Relaxed structures: amorphous Al40Ti38Hf22 oxide

A learned potential made each cell by melting and quenching, and DFT then relaxed it at 0 K.

A cell of the glass, with its volume free (Al14Hf8O63Ti13), relaxed in r2SCAN+rVV10:
98
Lattice="10.3013 0 0 0 10.3013 0 0 0 10.3013" pbc="T T T"
O 8.329 3.586 0.187
Ti 3.716 8.726 0.253
O 8.234 9.928 0.589
Ti 8.28 1.576 0.693
O 5.445 2.257 0.676
O 2.185 7.76 0.704
O 2.378 2.153 0.888
O 3.527 4.784 0.931
Al 9.709 4.389 0.981
Ti 5.229 4.041 1.139
O 4.756 7.759 1.269
O 7.317 7.582 1.401
O 9.983 8.014 1.475
Al 1.26 9.087 1.644
Hf 3.96 1.204 1.793
O 1.332 5.566 1.808
O 2.962 9.796 1.881
O 0.153 3.131 2.021
O 6.552 4.537 2.194
O 9.106 5.52 2.161
Hf 2.153 3.79 2.26
O 0.154 0.086 2.421
O 8.032 1.653 2.525
Hf 8.671 9.227 2.489
Al 0.165 6.669 2.603
Ti 5.935 7.976 2.589
O 4.108 3.181 2.763
O 6.654 9.652 2.878
Ti 7.58 5.645 3.25
O 1.406 8.006 3.161
O 4.881 0.918 3.602
Hf 10.168 1.734 3.601
O 1.989 2.046 3.614
O 8.374 7.513 3.692
O 5.963 6.503 3.785
Al 6.891 0.847 4.031
O 4.562 8.293 4.058
O 2.363 4.506 4.236
O 8.605 0.178 4.341
O 0.172 6.287 4.377
Ti 3.37 3 4.723
Ti 4.251 9.862 4.829
O 9.712 3.419 4.919
O 7.832 5.133 4.945
Ti 1.324 7.965 4.938
O 2.379 9.518 5.226
O 6.973 2.282 5.303
O 0.388 0.913 5.418
Al 8.651 7.093 5.439
Al 5.464 7.245 5.397
O 6.047 0 5.479
Hf 0.736 4.791 5.586
O 9.951 8.452 5.665
O 3.763 1.222 5.92
O 4.735 3.537 5.867
Al 9.392 10.092 5.918
Al 8.079 3.586 5.964
O 2.157 6.76 6.059
O 7.068 7.779 6.05
O 2.052 3.017 6.229
Ti 5.506 1.704 6.504
O 4.658 8.616 6.525
O 4.686 6.197 6.611
Hf 1.891 0.754 6.706
O 9.435 6.075 6.682
Al 6.484 9.219 7.099
O 8.069 10.191 7.089
O 8.941 2.506 7.243
Ti 3.29 7.591 7.403
O 7.115 4.26 7.494
O 0.63 4.563 7.598
O 0.149 0.026 7.711
Hf 5.025 4.565 7.719
O 5.624 0.354 7.821
O 2.425 9.287 7.797
Al 1.981 3.532 7.945
O 4.95 2.553 8.174
Ti 8.872 1.131 8.254
Ti 9.993 6.164 8.423
O 1.909 1.887 8.526
O 1.384 7.101 8.529
O 3.132 4.693 8.552
Al 0.852 8.92 8.72
O 6.751 8.453 8.795
O 9.554 8.129 8.896
O 3.836 7.321 9.144
Al 7.493 4.53 9.245
Al 5.51 1.287 9.342
O 7.322 1.461 9.372
O 8.32 6.079 9.372
O 5.793 4.716 9.71
O 0.409 5.058 9.939
Ti 7.986 8.035 9.925
O 9.856 1.584 9.962
Al 1.301 1.307 10.083
Hf 2.272 5.981 10.162
O 1.294 9.862 10.192
O 4.503 0.135 10.299

A cell of the glass, with its volume free (Al14Hf8O65Ti14), relaxed in r2SCAN+rVV10:
101
Lattice="10.5001 0 0 0 10.5001 0 0 0 10.5001" pbc="T T T"
Al 2.079 0.794 0.06
Ti 0.975 6.228 0.244
O 0.656 4.47 0.554
O 4.77 7.138 0.844
Hf 5.288 1.82 0.858
O 5.182 9.506 0.972
Hf 8.4 0.723 1.104
O 4.19 3.477 1.107
Ti 9.372 4.393 1.139
Ti 3.428 8.465 1.109
O 2.198 9.859 1.07
O 8.014 9.182 1.17
O 1.981 2.035 1.291
O 10.373 0.263 1.405
Hf 5.091 5.278 1.495
O 9.805 6.257 1.468
O 2.11 7.207 1.548
Al 0.582 9.159 1.463
Ti 6.552 8.3 1.619
O 7.014 2.211 1.755
O 9.505 2.555 1.797
O 6.802 6.464 1.996
Al 0.557 1.781 2.319
O 4.621 0.924 2.504
Ti 2.814 3.547 2.494
O 3.346 5.334 2.759
O 6.039 4.324 2.958
O 0.403 8.334 2.976
O 3.692 8.592 3.01
O 8.594 4.451 3.1
Al 9.921 6.892 3.108
O 1.084 3.407 3.152
O 8.429 0.808 3.266
Al 8.119 2.636 3.28
O 6.461 8.849 3.395
Al 7.332 5.664 3.511
Ti 4.794 10.076 3.597
Hf 2.273 7.23 3.718
O 3.82 2.898 3.842
O 0.806 0.866 3.886
O 0.653 5.929 3.968
O 8.408 7.085 3.972
Al 9.638 0.679 4.587
Ti 5.336 3.7 4.558
Al 7.754 8.608 4.705
O 9.426 2.508 4.821
O 3.407 0 4.879
O 6.952 2.845 4.871
Hf 0.34 4.134 4.94
O 6.221 5.639 4.934
O 5.884 0.072 5.034
O 9.245 9.537 5.121
O 3.656 7.043 5.252
O 1.572 8.354 5.293
Ti 1.943 1.13 5.479
O 1.684 2.831 5.641
O 9.117 4.659 6.041
O 4.417 4.257 6.067
Al 8.214 3.096 6.186
Ti 4.92 5.965 6.173
Al 0.134 8.945 6.214
O 7.09 8.28 6.317
Ti 4.678 0.05 6.38
O 0.493 0.372 6.422
O 1.053 5.264 6.584
O 9.645 7.431 6.606
Al 2.72 7.981 6.674
O 3.536 1.404 7.003
O 8.508 1.508 7.042
O 4.141 9.015 7.206
Ti 9.841 5.838 7.326
O 3.28 6.453 7.589
O 7.344 3.639 7.721
O 1.298 8.565 7.661
O 5.929 0.407 7.796
O 5.819 5.993 7.768
Ti 7.906 8.048 7.874
O 0.107 3.004 8.03
Ti 10.158 1.408 8.135
Ti 2.044 5.095 8.238
O 9.221 9.295 8.3
O 8.28 6.262 8.407
Al 3.918 2.263 8.519
Hf 7.204 1.784 8.617
O 2.797 3.558 8.565
Al 7.1 4.967 8.917
O 0.427 5.924 8.918
Al 0.378 9.147 9.007
O 6.344 8.194 9.127
Hf 4.567 6.715 9.242
O 0.939 0.355 9.267
O 5.464 2.666 9.282
Hf 5.166 9.782 9.354
O 8.918 1.43 9.667
O 3.594 8.541 9.673
O 3.717 0.957 9.832
O 2.749 5.856 9.941
O 5.738 5.235 10.073
O 6.61 0.587 10.273
O 8.222 4.35 10.301
O 0.339 8.221 10.471

A cell of the glass, with its volume free (Al14Hf8O63Ti13), relaxed in r2SCAN+rVV10:
98
Lattice="10.1267 0 0 0 10.1267 0 0 0 10.1267" pbc="T T T"
O 8.327 3.031 0.008
Ti 6.408 6.531 0.022
Al 2.582 0.298 0.172
O 7.526 8.289 0.207
O 5.616 4.706 0.329
Ti 3.631 7.75 0.27
Hf 9.488 1.12 0.404
Hf 6.256 9.933 0.376
Ti 6.606 3.051 0.538
O 1.988 3.707 0.693
Ti 9.929 4.074 0.72
Al 3.698 4.647 0.699
Ti 9.07 7.078 0.834
O 0.414 5.86 0.932
O 4.267 9.777 0.97
O 3.164 6.215 1.288
O 5.366 7.612 1.271
O 7.394 1.08 1.569
O 0.172 2.498 1.717
O 2.319 0.884 1.827
O 7.442 6.561 1.966
O 9.801 0.001 2.072
O 2.307 8.44 2.056
O 3.806 3.902 2.348
O 8.927 4.403 2.283
O 6.611 3.343 2.365
O 9.946 7.637 2.409
Hf 2.086 2.734 2.573
Hf 1.58 6.415 2.665
Al 7.306 4.951 2.849
Ti 3.678 9.819 2.878
Al 6.052 7.363 2.987
Ti 0.703 9.167 3.08
O 1.132 4.509 3.267
O 4.384 1.34 3.44
Ti 7.318 1.796 3.387
O 5.715 5.638 3.425
O 5.089 8.834 3.551
Al 4.186 4.892 3.79
Al 9.622 3.988 4.004
O 3.23 6.353 4.019
O 8.869 2.261 4.109
O 2.498 9.578 4.324
O 7.201 0.28 4.369
O 1.636 1.954 4.38
O 8.108 4.935 4.488
O 1.034 7.384 4.489
O 7.033 7.676 4.496
O 6.245 2.833 4.829
O 10.079 9.538 4.83
O 3.573 3.729 4.983
Ti 4.583 1.989 5.122
Al 6.093 9.118 5.279
Al 7.493 6.277 5.443
O 0.322 3.976 5.602
Hf 2.885 7.606 5.642
Al 1.725 0.556 5.663
Al 2.006 3.163 5.729
Hf 8.742 0.58 5.867
Al 10.107 7.915 5.901
O 5.181 0.464 6.006
O 4.887 8.018 6.159
O 6.106 5.487 6.293
O 3.079 1.641 6.361
O 8.83 6.802 6.449
Ti 6.719 3.624 6.527
O 0.382 1.453 6.556
O 7.394 9.331 6.611
O 8.033 2.223 6.785
O 2.107 9.293 6.776
O 3.503 6.125 6.92
O 1.235 7.085 6.948
O 5.342 2.818 7.32
Al 5.221 6.702 7.343
O 9.691 9.173 7.284
Hf 9.78 3.277 7.414
O 1.852 3.651 7.437
O 8.083 4.489 7.536
Hf 4.625 1.02 7.961
Ti 2.055 5.646 8.072
Al 8.748 6.044 8.197
O 6.986 7.005 8.244
Ti 8.027 8.812 8.306
Ti 1.258 8.62 8.414
O 0.178 5.094 8.471
O 5.723 9.597 8.637
Al 2.154 3.085 9.115
O 3.274 4.599 9.093
O 4.763 6.905 9.139
O 9.525 7.618 9.091
O 3.037 9.127 9.143
O 8.146 0.276 9.239
O 3.088 1.612 9.211
O 0.392 2.532 9.254
O 2.03 7.058 9.31
O 5.668 1.745 9.808
O 0.851 10.009 9.751
O 8.184 5.668 9.97

A cell of the glass, with its volume free (Al14Hf8O63Ti13), relaxed in r2SCAN+rVV10:
98
Lattice="10.4379 0 0 0 10.4379 0 0 0 10.4379" pbc="T T T"
O 3.922 3.306 0.038
Hf 1.679 3.14 0.308
O 9.062 8.29 0.363
O 1.471 7.599 0.612
O 7.798 2.075 0.735
O 0.191 10.105 0.854
Ti 9.1 3.306 1.099
O 3.214 9.683 1.14
Ti 8.015 6.794 1.186
O 5.161 0.656 1.432
O 3.786 7.086 1.428
Al 4.363 3.536 1.724
O 0.222 2.643 1.752
O 8.987 5.114 1.801
O 7.646 10.188 1.785
Al 6.727 1.314 2.017
O 2.795 2.594 2.021
Ti 9.209 9.498 2.016
Ti 2.559 8.174 2.069
O 6.586 6.492 2.256
O 5.803 2.906 2.366
O 1.411 4.856 2.544
O 4.265 5.014 2.674
O 8.958 7.683 2.715
Hf 3.348 0.68 2.791
Al 10.198 5.201 3.105
Al 1.311 2.999 3.289
O 2.691 9.41 3.596
O 7.222 1.539 3.748
Al 2.799 5.296 3.697
Ti 5.579 6.011 3.732
O 2.376 7.02 3.701
O 9.599 10.24 3.663
O 1.481 1.3 3.767
O 4.592 1.256 4.126
Al 5.846 2.635 4.181
O 10.287 3.679 4.157
O 4.874 7.685 4.35
O 2.609 3.602 4.382
O 6.478 4.41 4.422
O 9.757 6.084 4.549
Al 8.651 7.567 4.528
O 7.508 9.034 4.565
Al 7.904 0.302 4.767
Al 0.223 0.645 4.768
Al 3.143 8.24 4.836
O 4.087 5.384 5.163
O 7.118 6.702 5.203
O 9.151 1.217 5.636
Al 10.215 4.69 5.631
O 9.646 8.335 5.809
O 5.172 2.886 5.895
Al 7.114 5.077 5.934
Hf 6.05 8.565 5.89
Ti 3.515 3.849 5.981
O 4.143 9.508 6.002
O 6.474 0.267 6.165
O 2.004 8.074 6.245
O 0.961 0.054 6.264
O 1.429 4.866 6.262
O 8.676 4.452 6.452
Ti 4.88 1.047 6.797
O 3.073 1.777 6.753
Ti 0.374 8.826 6.972
O 4.877 7.351 7.194
Al 9.296 1.562 7.334
O 0.408 2.417 7.379
O 6.576 5.222 7.631
Ti 1.671 1.203 7.741
O 7.189 8.242 7.676
Hf 3.362 8.625 7.744
O 3.429 4.266 7.823
Ti 1.555 5.295 8.059
O 9.376 0.048 8.193
O 8.168 2.522 8.221
O 10.241 5.439 8.236
O 5.445 2.136 8.307
O 4.394 10.315 8.423
O 2.274 6.923 8.494
Hf 8.435 4.556 8.561
O 10.047 8.152 8.597
O 1.675 9.648 8.593
Hf 5.988 6.89 8.841
Ti 4.907 3.815 9.023
Hf 8.165 9.171 9.121
Al 6.979 2.004 9.414
O 6.828 0.247 9.544
O 1.864 1.726 9.505
O 4.155 8.061 9.572
O 4.683 5.629 9.747
O 6.622 3.76 9.773
O 7.802 6.099 9.846
O 9.842 3.644 10.004
O 1.955 4.973 9.995
Ti 0.607 8.888 10.03
Ti 3.106 6.528 10.237
O 6.519 8.278 10.322
Hf 5.071 9.788 10.33

A cell of the glass, with its volume free (Al14Hf8O63Ti13), relaxed in r2SCAN+rVV10:
98
Lattice="10.4699 0 0 0 10.4699 0 0 0 10.4699" pbc="T T T"
Al 5.893 0.522 0.145
O 5.748 9.057 0.149
O 0.804 0.159 0.167
Hf 5.109 4.657 0.286
O 0.317 7.684 0.348
Ti 7.625 2.713 0.583
O 0.556 3.514 0.78
Ti 6.802 7.374 0.758
O 7.436 0.8 1.033
Al 4.197 9.089 0.962
O 4.357 0.399 1.157
O 2.307 5.936 1.258
O 6.721 4.191 1.396
O 5.126 6.378 1.393
O 8.301 6.721 1.477
O 3.802 3.658 1.672
Al 0.883 0.244 1.876
Al 0.295 7.844 2.113
O 1.862 1.623 2.336
Ti 0.227 2.809 2.306
O 8.678 2.96 2.282
Al 2.638 4.734 2.478
O 3.892 8.394 2.513
O 9.921 0.912 2.596
Hf 4.019 1.812 2.619
O 6.59 8.238 2.583
O 1.42 9.22 2.574
O 6.003 2.046 2.879
O 9.381 8.562 2.911
Hf 7.93 0.969 3.028
O 0.798 6.549 3.201
Al 8.007 7.282 3.167
O 1.292 3.919 3.417
Hf 7.184 3.96 3.525
Hf 5.123 7.006 3.463
O 6.843 5.928 3.566
Al 2.823 9.14 3.662
O 3.509 5.526 3.856
O 3.627 0.201 4.026
O 3.404 2.735 4.426
O 7.97 10.098 4.54
O 7.797 2.216 4.607
Al 9.316 8.958 4.638
Ti 1.721 6.3 4.687
O 5.722 4.017 4.928
O 8.519 7.418 4.917
O 2.476 7.947 4.878
Al 1.665 2.964 5.024
O 8.621 4.611 4.964
O 5 7.797 5.218
O 0.064 2.248 5.263
Ti 4.148 4.131 5.577
O 0.145 9.402 5.7
Ti 3.998 0.817 5.817
O 2.102 4.517 5.902
O 0.445 6.654 5.909
Al 7.39 0.191 6.125
O 5.797 0.917 6.133
O 2.117 1.511 6.237
Hf 8.844 2.979 6.179
Hf 8.969 6.136 6.436
Al 3.962 8.064 6.606
Ti 0.278 0.714 6.75
O 8.906 0.924 6.75
O 3.644 9.815 6.659
O 4.211 5.593 6.808
O 4.113 2.641 7.016
Al 0.746 8.155 6.988
O 7.408 9.206 7.094
O 7.145 5.943 7.191
O 9.756 4.388 7.316
O 7.179 2.83 7.418
O 2.415 7.426 7.388
Al 2.386 2.238 7.906
Ti 2.556 5.464 7.88
O 9.767 7.518 7.883
O 1.007 9.718 7.932
O 5.182 7.854 7.993
O 0.536 1.866 8.131
Ti 5.677 5.936 8.118
Ti 5.733 2.315 8.164
O 2.035 3.819 8.555
Ti 6.578 8.981 8.597
O 5.289 4.128 8.737
O 6.096 0.368 8.827
O 3.063 1.073 9.037
O 1.122 5.967 9.052
Hf 10.371 4.051 9.28
O 3.622 5.925 9.396
Ti 1.974 10.178 9.42
Al 9.447 7.214 9.634
O 7.908 8.184 9.737
O 8.786 2.821 9.788
O 9.228 5.499 9.765
O 6.347 6.109 9.825
O 5.86 2.362 10.243
Ti 2.137 6.865 10.278
O 2.904 8.703 10.278
